Relaxed structures: P63/mmc Tm(10-11) on P6/mmm LaCu2(10-11)

3 cells of Tm(10-11) on 3 of LaCu2(10-11), with [01-1-1] along [1-10-1]; the film is strained by +2.1% and +0.4% in the plane and −1.0% along its normal. The learned potential PET-MAD placed the film on the substrate, for up to three pairs of terminations. DFT then relaxed up to 6 Å on each side of the interface, with the rest of the substrate held and the rest of the film rigid, and the same atoms of each slab alone.

The interface (Cu30La15Tm30), relaxed in r2SCAN+rVV10:
75
Lattice="6.425 5.3449 0 -6.425 5.3449 0 0 0 38.4" pbc="T T F"
Cu -2.149 2.304 6.951
Cu 2.134 2.304 6.951
Cu -0.007 7.649 6.951
La -0.005 0.132 7.073
La -2.147 5.477 7.073
La 2.136 5.477 7.073
Cu -0.007 3.255 7.57
Cu -2.149 8.6 7.57
Cu 2.134 8.6 7.57
Cu -4.282 5.208 9.157
Cu 0.002 5.208 9.157
Cu 4.285 5.208 9.157
La -2.142 2.937 9.789
La 2.142 2.937 9.789
La 0 8.282 9.789
Cu 0.001 0.725 10.089
Cu -2.14 6.07 10.089
Cu 2.143 6.07 10.089
Cu 0 2.439 11.912
Cu -2.142 7.784 11.912
Cu 2.142 7.784 11.912
La -4.283 5.541 12.357
La 0 5.541 12.357
La 4.283 5.541 12.357
Cu -2.142 3.297 12.802
Cu 2.142 3.297 12.802
Cu 0 8.642 12.802
Cu 0.02 10.478 14.44
Cu -2.155 5.12 14.511
Cu 2.138 5.158 14.45
La -0.015 2.906 15.014
La -2.115 8.213 14.977
La 2.142 8.185 15.107
Cu -4.288 6.087 15.345
Cu 4.333 6.064 15.375
Cu -0.023 5.932 15.536
La 2.337 5.288 17.328
La -6.346 5.376 17.307
La -2.383 5.497 17.488
Cu -0.032 7.469 17.519
Cu 2.04 2.355 17.577
Cu -2.053 2.204 17.84
Cu -0.134 3.73 17.968
Cu -2.035 8.656 18.221
Cu 2.071 7.814 18.72
Tm 0.168 2.112 20.008
Tm 0.122 5.723 20.015
Tm 0.086 9.098 20.148
Tm -2.729 3.802 20.445
Tm 3.699 5.697 20.384
Tm -2.934 7.482 20.443
Tm 1.665 3.911 22.666
Tm -4.777 5.654 22.67
Tm 1.707 7.436 22.663
Tm -1.276 2.109 23.082
Tm -1.316 5.696 23.061
Tm -1.327 9.221 23.114
Tm -3.212 3.892 25.282
Tm 3.213 5.674 25.282
Tm -3.212 7.455 25.282
Tm 0.256 0.329 25.724
Tm 0.256 3.892 25.724
Tm 0.256 7.455 25.724
Tm -1.666 2.111 28.093
Tm -1.666 5.674 28.093
Tm -1.666 9.237 28.093
Tm 1.781 2.109 28.564
Tm -4.644 3.891 28.564
Tm 1.781 5.673 28.564
Tm -0.17 0.328 30.767
Tm -0.17 3.891 30.767
Tm -0.17 7.454 30.767
Tm 3.276 3.886 31.186
Tm -3.149 5.668 31.186
Tm 3.276 7.45 31.186

The strained slab of P63/mmc Tm(10-11) alone (Tm30), relaxed in r2SCAN+rVV10:
30
Lattice="6.425 5.3449 0 -6.425 5.3449 0 0 0 25.6" pbc="T T F"
Tm 0.079 2.144 7.42
Tm 0.08 5.707 7.42
Tm 0.079 9.27 7.422
Tm -2.799 3.926 7.827
Tm 3.626 5.707 7.829
Tm -2.799 7.489 7.828
Tm 1.66 3.926 9.907
Tm -4.764 5.707 9.907
Tm 1.661 7.489 9.908
Tm -1.328 2.145 10.392
Tm -1.328 5.708 10.391
Tm -1.329 9.271 10.393
Tm -3.272 3.927 12.584
Tm 3.153 5.708 12.584
Tm -3.272 7.49 12.584
Tm 0.196 0.364 13.027
Tm 0.196 3.927 13.027
Tm 0.196 7.49 13.027
Tm -1.726 2.146 15.396
Tm 4.699 3.927 15.396
Tm -1.726 5.709 15.396
Tm 1.721 2.144 15.867
Tm -4.704 3.926 15.867
Tm 1.721 5.707 15.867
Tm -0.23 0.363 18.07
Tm -0.23 3.926 18.07
Tm -0.23 7.489 18.07
Tm 3.216 3.921 18.488
Tm -3.209 5.703 18.488
Tm 3.216 7.485 18.488
